Relaxed structures from a DFT study of the gas-phase ligand exchange MoCl4 + BH3 → MoHCl3 + BH2Cl

They can include metastable forms and fragments. Learned potentials proposed many of the starting structures.

An intermediate (1 B, 4 Cl, 3 H and 1 Mo atoms, triplet), relaxed in ωB97X-D3(BJ):
9
pbc="F F F"
Mo -0.823 -0.338 0.042
Cl -1.49 -0.97 2.075
Cl -2.279 1.359 -0.291
Cl -1.407 -1.622 -1.685
Cl 1.519 -1.384 0.274
B 1.265 0.438 -0.049
H 2.209 1.149 -0.15
H 0.481 0.853 0.866
H 0.524 0.516 -1.082
